Relaxed structures from a DFT study of these cases:
- a Si dangling bond (backed by three Si, a centre of the Pb family) with added NH2 near the interface of SiO2 on Si(001) (model 3)
- a Si dangling bond (backed by three Si, a centre of the Pb family) near the interface of SiO2 on Si(001) (model 3)

They can include metastable forms and reference structures, such as a clean host or a free molecule. Learned potentials proposed many of the starting structures, and made any amorphous part.

A periodic cell (H7NO69Si133), relaxed in r2SCAN:
210
Lattice="10.8886 0 0 0 10.8886 0 0.5359 0.1607 30.0152" pbc="T T T"
O 2.817 8.193 0.144
O 8.323 2.706 0.235
Si 4.406 4.107 0.622
Si 1.664 7.1 0.599
Si 3.937 9.315 0.619
Si 1.292 1.286 0.708
Si 9.146 9.1 0.737
Si 7.253 1.563 0.763
Si 9.438 3.775 0.824
Si 7.456 7.379 0.76
Si 2.825 5.41 1.84
Si 5.581 8.21 1.936
Si 2.836 0.036 1.963
Si 5.68 2.771 2.048
Si 8.328 5.52 1.96
Si 0.096 8.207 1.962
Si 8.302 10.845 2.089
Si 0.046 2.616 2.168
Si 4.23 1.388 3.324
Si 1.491 4.088 3.314
Si 4.224 6.764 3.256
Si 1.459 9.57 3.34
Si 6.986 4.166 3.392
Si 9.717 6.792 3.371
Si 6.843 9.568 3.404
Si 9.631 1.268 3.513
Si 2.854 8.155 4.631
Si 2.857 2.741 4.688
Si 0.165 5.435 4.731
Si 5.56 5.471 4.717
Si 8.281 8.169 4.686
Si 5.534 0.043 4.761
Si 8.293 2.74 4.755
Si 0.146 10.849 4.811
Si 1.502 1.38 6.087
Si 6.915 1.396 6.108
Si 4.21 4.098 6.072
Si 9.681 4.079 6.095
Si 1.521 6.818 6.062
Si 6.931 6.826 6.078
Si 4.174 9.52 6.059
Si 9.631 9.498 6.107
Si 8.297 5.445 7.426
Si 2.862 5.461 7.445
Si 11.018 8.147 7.434
Si 5.559 8.188 7.433
Si 2.835 10.887 7.437
Si 8.285 10.902 7.449
Si 0.138 2.721 7.463
Si 5.56 2.751 7.453
Si 4.193 1.376 8.781
Si 9.649 1.366 8.827
Si 1.503 4.087 8.805
Si 6.94 4.099 8.81
Si 4.219 6.824 8.821
Si 9.665 6.788 8.793
Si 1.467 9.529 8.8
Si 6.908 9.553 8.806
Si 8.284 8.156 10.119
Si 2.865 2.73 10.169
Si 8.283 2.735 10.19
Si 11.023 5.429 10.158
Si 5.591 5.458 10.176
Si 2.838 8.191 10.171
Si 5.537 10.932 10.15
Si 11.01 10.882 10.179
Si 1.51 1.358 11.521
Si 6.862 1.401 11.539
Si 4.236 4.091 11.538
Si 9.671 4.091 11.544
Si 1.498 6.782 11.515
Si 6.958 6.819 11.533
Si 9.613 9.503 11.495
Si 4.184 9.592 11.526
Si 10.964 8.105 12.829
Si 5.572 8.223 12.819
Si 8.186 10.842 12.807
Si 11.045 2.708 12.864
Si 2.902 5.46 12.892
Si 8.319 5.458 12.92
Si 5.553 2.774 12.987
Si 2.845 10.93 12.954
Si 9.571 1.308 14.06
Si 1.435 9.442 14.146
Si 1.548 4.068 14.223
Si 4.278 6.894 14.213
Si 6.962 4.158 14.338
Si 9.665 6.808 14.317
Si 6.866 9.526 14.271
Si 4.193 1.414 14.394
Si 10.871 10.763 15.379
Si 8.365 2.678 15.535
Si 2.835 8.198 15.539
Si 11.1 5.418 15.586
Si 8.274 8.203 15.637
Si 5.769 5.755 15.651
Si 5.56 10.902 15.708
Si 3.032 2.994 15.751
O 1.005 0.976 16.035
Si 10.079 3.695 16.775
Si 7.26 1.151 16.938
Si 4.217 4.635 16.87
Si 1.8 6.579 16.888
Si 9.409 9.765 16.913
Si 4.015 9.624 16.973
Si 0.775 2.057 17.216
O 2.312 2.621 17.249
Si 6.959 7.099 17.242
O 3.014 5.615 17.431
O 8.349 10.912 17.443
H 3.056 0.746 17.922
N 3.086 10.63 17.998
O 5.01 3.996 18.142
H 9.681 4.065 18.144
O 6.747 1.987 18.246
O 1.084 7.226 18.203
O 9.988 8.993 18.245
Si 5.439 8.49 18.38
O 11.164 1.231 18.521
H 2.413 10.277 18.66
Si 6.304 3.4 18.896
O 7.554 4.441 18.923
O 9.577 6.425 18.969
Si 10.622 7.673 18.957
Si 7.998 6.005 19.131
O 6.044 9.775 19.242
O 4.826 7.469 19.529
Si 10.9 1.231 20.114
O 5.831 3.131 20.401
O 9.317 1.163 20.494
O 11.055 8.114 20.453
O 0.661 2.588 20.668
O 7.716 6.315 20.717
Si 5.663 10.378 20.704
O 0.699 10.758 20.695
O 4.689 0.776 20.75
O 3.248 2.919 21.025
Si 4.582 7.643 21.126
Si 4.721 2.319 21.241
O 1.594 4.945 21.391
Si 10.943 9.432 21.385
O 7.039 10.864 21.382
O 3.05 7.237 21.451
O 4.912 9.186 21.517
Si 8.594 0.238 21.628
Si 1.776 3.326 21.567
O 9.366 9.704 21.648
O 5.526 6.674 22.002
Si 7.022 6.097 22.172
Si 2.337 6.06 22.3
O 6.994 4.537 22.634
O 5.217 2.5 22.776
O 0.809 9.179 22.781
O 8.755 0.961 23.056
O 1.499 2.817 23.072
O 3.475 5.234 23.103
O 7.742 6.948 23.349
O 1.353 6.697 23.405
Si 6.21 3.486 23.599
H 1.954 3.228 23.815
Si 0.685 8.064 23.945
O 10.039 7.748 24.253
Si 8.098 1.199 24.505
O 7.216 2.555 24.455
Si 3.922 5.111 24.641
O 5.342 4.353 24.658
Si 8.603 7.209 24.693
O 7.193 10.791 24.915
O 2.748 4.201 25.304
O 4.045 6.566 25.32
O 1.385 8.606 25.278
O 9.325 1.421 25.533
O 8.745 5.805 25.507
O 7.964 8.351 25.659
O 5.446 8.816 25.714
Si 6.892 9.541 25.914
H 2.842 10.594 25.858
O 0.765 2.682 26.155
Si 4.548 7.65 26.416
Si 2.158 9.431 26.433
Si 10.164 2.228 26.646
Si 2.043 3.559 26.609
O 9.365 3.603 26.985
Si 8.982 5.183 26.984
O 3.259 8.393 27.059
O 3.13 2.606 27.326
O 5.306 4.138 27.411
O 6.938 10.165 27.417
O 5.405 6.82 27.524
O 1.1 9.953 27.546
O 1.642 4.773 27.587
O 5.385 1.432 27.727
O 10.195 6.025 27.686
O 7.613 5.36 27.819
O 10.365 1.189 27.881
Si 4.581 2.806 28.004
Si 6.03 5.434 28.091
Si 6.161 0.217 28.482
Si 0.587 5.522 28.552
Si 11.033 10.761 28.571
O 9.923 9.739 29.176
O 1.382 6.723 29.284
H 7.704 7.303 29.342
O 5.102 10.181 29.291
O 7.219 0.916 29.476
O 4.426 3.099 29.592
O 10.915 4.443 29.608
H 2.347 2.391 29.73
O 5.771 5.347 29.697
O 0.971 0.328 29.881

A periodic cell (H7NO69Si133), relaxed in r2SCAN:
210
Lattice="10.8886 0 0 0 10.8886 0 0.5359 0.1607 30.0152" pbc="T T T"
O 2.817 8.193 0.145
O 8.323 2.706 0.236
Si 4.407 4.107 0.622
Si 1.664 7.101 0.599
Si 3.938 9.315 0.619
Si 1.292 1.286 0.708
Si 9.146 9.1 0.738
Si 7.253 1.563 0.763
Si 9.438 3.775 0.824
Si 7.457 7.379 0.76
Si 2.825 5.41 1.84
Si 5.581 8.21 1.937
Si 2.836 0.036 1.963
Si 5.68 2.771 2.048
Si 8.328 5.52 1.96
Si 0.096 8.207 1.963
Si 8.303 10.845 2.089
Si 0.046 2.616 2.168
Si 4.23 1.388 3.324
Si 1.491 4.088 3.314
Si 4.224 6.764 3.256
Si 1.459 9.57 3.341
Si 6.986 4.166 3.392
Si 9.717 6.792 3.371
Si 6.843 9.568 3.404
Si 9.631 1.268 3.513
Si 2.854 8.155 4.631
Si 2.857 2.741 4.688
Si 0.165 5.435 4.731
Si 5.56 5.471 4.717
Si 8.281 8.169 4.686
Si 5.534 0.043 4.761
Si 8.293 2.74 4.755
Si 0.146 10.849 4.811
Si 1.502 1.379 6.087
Si 6.915 1.396 6.108
Si 4.21 4.098 6.072
Si 9.681 4.079 6.095
Si 1.521 6.818 6.063
Si 6.93 6.826 6.078
Si 4.174 9.52 6.06
Si 9.631 9.498 6.107
Si 8.297 5.445 7.426
Si 2.862 5.461 7.445
Si 11.018 8.147 7.435
Si 5.559 8.188 7.434
Si 2.835 10.887 7.437
Si 8.285 10.902 7.449
Si 0.138 2.72 7.463
Si 5.56 2.751 7.453
Si 4.193 1.376 8.781
Si 9.649 1.365 8.828
Si 1.503 4.086 8.806
Si 6.94 4.099 8.81
Si 4.219 6.824 8.821
Si 9.665 6.788 8.793
Si 1.467 9.529 8.8
Si 6.908 9.552 8.806
Si 8.284 8.156 10.119
Si 2.865 2.73 10.169
Si 8.283 2.735 10.19
Si 11.023 5.429 10.158
Si 5.591 5.458 10.176
Si 2.838 8.19 10.171
Si 5.537 10.932 10.15
Si 11.009 10.882 10.179
Si 1.51 1.358 11.521
Si 6.862 1.401 11.54
Si 4.236 4.091 11.538
Si 9.67 4.091 11.544
Si 1.498 6.782 11.515
Si 6.957 6.819 11.533
Si 9.613 9.503 11.495
Si 4.184 9.591 11.527
Si 10.964 8.105 12.829
Si 5.572 8.223 12.819
Si 8.186 10.842 12.807
Si 11.044 2.708 12.864
Si 2.902 5.46 12.892
Si 8.318 5.458 12.92
Si 5.552 2.773 12.988
Si 2.845 10.93 12.954
Si 9.571 1.308 14.06
Si 1.435 9.442 14.146
Si 1.547 4.068 14.223
Si 4.278 6.894 14.213
Si 6.962 4.157 14.338
Si 9.664 6.808 14.317
Si 6.866 9.527 14.271
Si 4.192 1.414 14.395
Si 10.871 10.763 15.379
Si 8.365 2.678 15.535
Si 2.835 8.198 15.539
Si 11.101 5.418 15.586
Si 8.273 8.203 15.637
Si 5.769 5.755 15.651
Si 5.56 10.901 15.709
Si 3.031 2.994 15.75
O 1.005 0.976 16.035
Si 10.078 3.696 16.775
Si 7.26 1.151 16.938
Si 4.217 4.634 16.87
Si 1.8 6.579 16.888
Si 9.409 9.765 16.913
Si 4.014 9.624 16.974
Si 0.775 2.057 17.216
O 2.311 2.622 17.248
Si 6.958 7.099 17.242
O 3.015 5.615 17.431
O 8.349 10.912 17.444
H 3.051 0.744 17.919
N 3.082 10.629 17.995
O 5.009 3.994 18.142
H 9.682 4.065 18.144
O 6.748 1.986 18.246
O 1.084 7.225 18.203
O 9.989 8.994 18.245
Si 5.439 8.491 18.381
O 11.163 1.233 18.521
H 2.425 10.277 18.673
Si 6.304 3.4 18.896
O 7.554 4.441 18.922
O 9.576 6.426 18.968
Si 10.622 7.673 18.957
Si 7.998 6.005 19.13
O 6.045 9.775 19.243
O 4.827 7.47 19.53
Si 10.9 1.232 20.114
O 5.832 3.131 20.401
O 9.318 1.164 20.496
O 11.055 8.115 20.453
O 4.689 0.777 20.749
O 0.663 2.588 20.669
O 7.715 6.314 20.716
Si 5.664 10.38 20.704
O 0.699 10.759 20.694
O 3.249 2.921 21.026
Si 4.583 7.644 21.128
Si 4.722 2.32 21.241
O 1.595 4.946 21.39
Si 10.943 9.432 21.384
O 7.04 10.867 21.382
O 3.051 7.238 21.452
O 4.913 9.187 21.518
Si 8.595 0.239 21.628
Si 1.777 3.327 21.568
O 9.366 9.704 21.647
O 5.527 6.676 22.004
Si 7.023 6.097 22.173
Si 2.337 6.061 22.3
O 6.994 4.538 22.635
O 5.218 2.499 22.775
O 0.809 9.18 22.781
O 8.755 0.961 23.056
O 1.5 2.819 23.073
O 3.475 5.234 23.104
O 7.745 6.948 23.349
O 1.353 6.698 23.405
Si 6.21 3.486 23.6
H 1.955 3.23 23.816
Si 0.686 8.065 23.945
O 10.04 7.75 24.256
Si 8.098 1.199 24.505
O 7.216 2.555 24.455
Si 3.922 5.112 24.642
O 5.341 4.352 24.658
Si 8.604 7.209 24.694
O 7.194 10.79 24.916
O 2.747 4.202 25.305
O 4.046 6.567 25.32
O 1.387 8.608 25.277
O 9.325 1.421 25.534
O 8.746 5.805 25.507
O 7.964 8.351 25.66
O 5.446 8.816 25.715
Si 6.892 9.541 25.915
H 2.844 10.594 25.86
O 0.765 2.682 26.156
Si 4.548 7.65 26.417
Si 2.159 9.432 26.434
Si 10.165 2.228 26.647
Si 2.043 3.559 26.609
O 9.365 3.603 26.986
Si 8.982 5.184 26.984
O 3.259 8.393 27.06
O 3.131 2.606 27.325
O 5.306 4.138 27.411
O 6.939 10.165 27.418
O 5.405 6.821 27.524
O 1.1 9.953 27.546
O 1.643 4.773 27.589
O 5.386 1.432 27.727
O 10.196 6.025 27.685
O 7.614 5.361 27.819
O 10.365 1.189 27.882
Si 4.582 2.806 28.004
Si 6.031 5.434 28.091
Si 6.161 0.217 28.483
Si 0.587 5.522 28.552
Si 11.034 10.761 28.571
O 9.923 9.739 29.176
O 1.383 6.724 29.284
H 7.704 7.303 29.342
O 5.102 10.181 29.291
O 7.22 0.916 29.477
O 4.426 3.099 29.591
O 10.915 4.444 29.608
H 2.348 2.391 29.73
O 5.772 5.347 29.697
O 0.972 0.328 29.88

A periodic cell (H7NO69Si133), relaxed in HSE06:
210
Lattice="10.8886 0 0 0 10.8886 0 0.5359 0.1607 30.0152" pbc="T T T"
O 2.826 8.183 0.181
O 8.321 2.705 0.276
Si 4.414 4.11 0.642
Si 1.674 7.091 0.63
Si 1.298 1.273 0.73
Si 3.943 9.306 0.651
Si 7.254 1.558 0.791
Si 7.469 7.376 0.802
Si 9.159 9.099 0.768
Si 9.438 3.769 0.86
Si 2.839 5.409 1.869
Si 2.833 0.021 1.991
Si 8.332 5.514 1.997
Si 0.103 8.199 1.988
Si 5.589 8.205 1.966
Si 5.678 2.765 2.068
Si 8.308 10.841 2.113
Si 0.054 2.606 2.188
Si 4.23 1.381 3.341
Si 1.498 4.081 3.33
Si 4.232 6.761 3.282
Si 6.984 4.159 3.414
Si 9.724 6.787 3.395
Si 1.461 9.56 3.367
Si 6.849 9.565 3.424
Si 9.636 1.263 3.534
Si 2.861 2.736 4.702
Si 0.173 5.428 4.745
Si 5.564 5.466 4.737
Si 2.86 8.149 4.65
Si 8.286 8.165 4.7
Si 5.537 0.041 4.774
Si 8.296 2.736 4.768
Si 0.149 10.844 4.829
Si 1.506 1.377 6.099
Si 6.918 1.392 6.117
Si 4.211 4.094 6.084
Si 9.685 4.076 6.103
Si 1.526 6.812 6.074
Si 6.935 6.823 6.09
Si 4.179 9.518 6.07
Si 9.633 9.494 6.119
Si 8.303 5.441 7.431
Si 0.133 8.143 7.438
Si 5.563 8.186 7.44
Si 2.842 10.885 7.442
Si 0.14 2.718 7.468
Si 5.564 2.748 7.458
Si 2.865 5.457 7.453
Si 8.287 10.898 7.455
Si 4.199 1.375 8.784
Si 9.65 1.363 8.828
Si 1.504 4.085 8.807
Si 6.944 4.096 8.809
Si 4.221 6.821 8.822
Si 9.668 6.787 8.793
Si 1.472 9.526 8.796
Si 6.911 9.552 8.809
Si 8.288 8.155 10.113
Si 2.868 2.729 10.163
Si 8.283 2.731 10.187
Si 11.025 5.431 10.154
Si 5.595 5.455 10.168
Si 2.84 8.189 10.167
Si 5.543 10.933 10.151
Si 11.016 10.879 10.168
Si 1.514 1.354 11.507
Si 6.867 1.399 11.542
Si 4.24 4.09 11.527
Si 9.669 4.092 11.53
Si 1.5 6.783 11.51
Si 6.958 6.818 11.521
Si 9.622 9.502 11.48
Si 4.183 9.592 11.516
Si 11.051 2.712 12.838
Si 10.964 8.108 12.819
Si 5.575 8.226 12.8
Si 8.205 10.838 12.795
Si 2.909 5.462 12.876
Si 8.315 5.456 12.901
Si 2.847 10.93 12.941
Si 5.543 2.77 12.979
Si 9.585 1.323 14.041
Si 1.432 9.452 14.134
Si 1.554 4.064 14.193
Si 4.279 6.904 14.196
Si 6.872 9.526 14.244
Si 6.949 4.164 14.314
Si 9.658 6.806 14.294
Si 4.189 1.404 14.387
Si 10.853 10.763 15.367
Si 8.346 2.675 15.492
Si 11.101 5.412 15.539
Si 2.82 8.184 15.524
Si 5.759 5.758 15.634
Si 8.248 8.181 15.613
Si 3.014 2.984 15.736
Si 5.557 10.878 15.68
O 0.99 0.902 16.134
Si 10.051 3.705 16.714
Si 4.206 4.627 16.841
Si 7.248 1.144 16.894
Si 1.784 6.561 16.865
Si 9.377 9.746 16.871
Si 4.011 9.579 16.958
Si 0.742 2.087 17.218
O 2.265 2.659 17.215
Si 6.945 7.09 17.239
O 3.007 5.609 17.397
O 8.335 10.905 17.4
H 2.11 10.83 17.605
N 2.941 10.419 17.992
O 5.012 4.002 18.109
H 9.651 4.103 18.073
O 6.74 1.993 18.194
O 1.046 7.178 18.173
O 9.978 8.976 18.188
Si 5.433 8.481 18.388
O 11.132 1.325 18.556
H 3.284 10.955 18.774
Si 6.294 3.394 18.865
O 7.543 4.434 18.919
Si 10.609 7.675 18.928
O 9.553 6.436 18.974
Si 7.986 5.995 19.135
O 6.005 9.786 19.242
O 4.844 7.468 19.549
Si 10.872 1.277 20.144
O 5.802 3.105 20.359
O 11.05 8.148 20.409
O 9.29 1.201 20.523
O 4.655 0.762 20.715
O 0.627 2.62 20.729
O 7.704 6.29 20.721
Si 5.654 10.378 20.713
O 0.665 10.802 20.709
O 3.225 2.909 21.027
Si 4.591 7.646 21.142
Si 4.699 2.309 21.216
O 1.599 4.954 21.425
Si 10.922 9.452 21.35
O 7.019 10.89 21.38
O 3.065 7.236 21.465
O 4.916 9.189 21.533
Si 8.579 0.241 21.628
Si 1.77 3.337 21.6
O 9.338 9.704 21.595
O 5.542 6.695 22.026
Si 7.026 6.088 22.183
Si 2.341 6.075 22.322
O 6.964 4.53 22.639
O 5.213 2.477 22.742
O 0.768 9.188 22.754
O 8.751 0.908 23.079
O 1.524 2.826 23.106
O 3.47 5.249 23.132
O 1.355 6.73 23.411
O 7.773 6.916 23.358
Si 6.19 3.46 23.586
H 1.962 3.251 23.848
Si 0.677 8.097 23.936
O 10.044 7.766 24.283
O 7.202 2.53 24.428
Si 8.092 1.185 24.516
O 5.311 4.295 24.659
Si 3.919 5.097 24.663
Si 8.613 7.207 24.708
O 7.187 10.789 24.954
O 1.395 8.671 25.244
O 2.729 4.213 25.33
O 4.081 6.542 25.345
O 9.316 1.44 25.537
O 8.77 5.814 25.533
O 7.95 8.346 25.661
O 5.441 8.81 25.754
Si 6.886 9.536 25.943
H 2.87 10.609 25.915
O 0.765 2.675 26.186
Si 4.545 7.637 26.441
Si 2.159 9.439 26.44
Si 2.04 3.556 26.634
Si 10.159 2.225 26.659
O 9.369 3.605 27.004
Si 8.991 5.185 27.007
O 3.236 8.368 27.051
O 3.142 2.615 27.339
O 5.327 4.131 27.435
O 6.93 10.159 27.446
O 1.636 4.757 27.623
O 5.393 6.813 27.559
O 1.09 9.941 27.551
O 10.202 6.016 27.721
O 5.382 1.429 27.769
O 7.617 5.373 27.829
O 10.351 1.168 27.879
Si 4.587 2.81 28.027
Si 6.038 5.432 28.114
Si 6.162 0.213 28.515
Si 0.589 5.512 28.588
Si 11.033 10.754 28.579
O 9.936 9.734 29.208
O 1.394 6.703 29.322
O 5.111 10.179 29.332
H 7.722 7.29 29.386
O 7.221 0.912 29.506
O 4.417 3.118 29.608
O 10.911 4.445 29.647
O 5.788 5.34 29.718
H 2.387 2.38 29.776
O 0.98 0.341 29.872
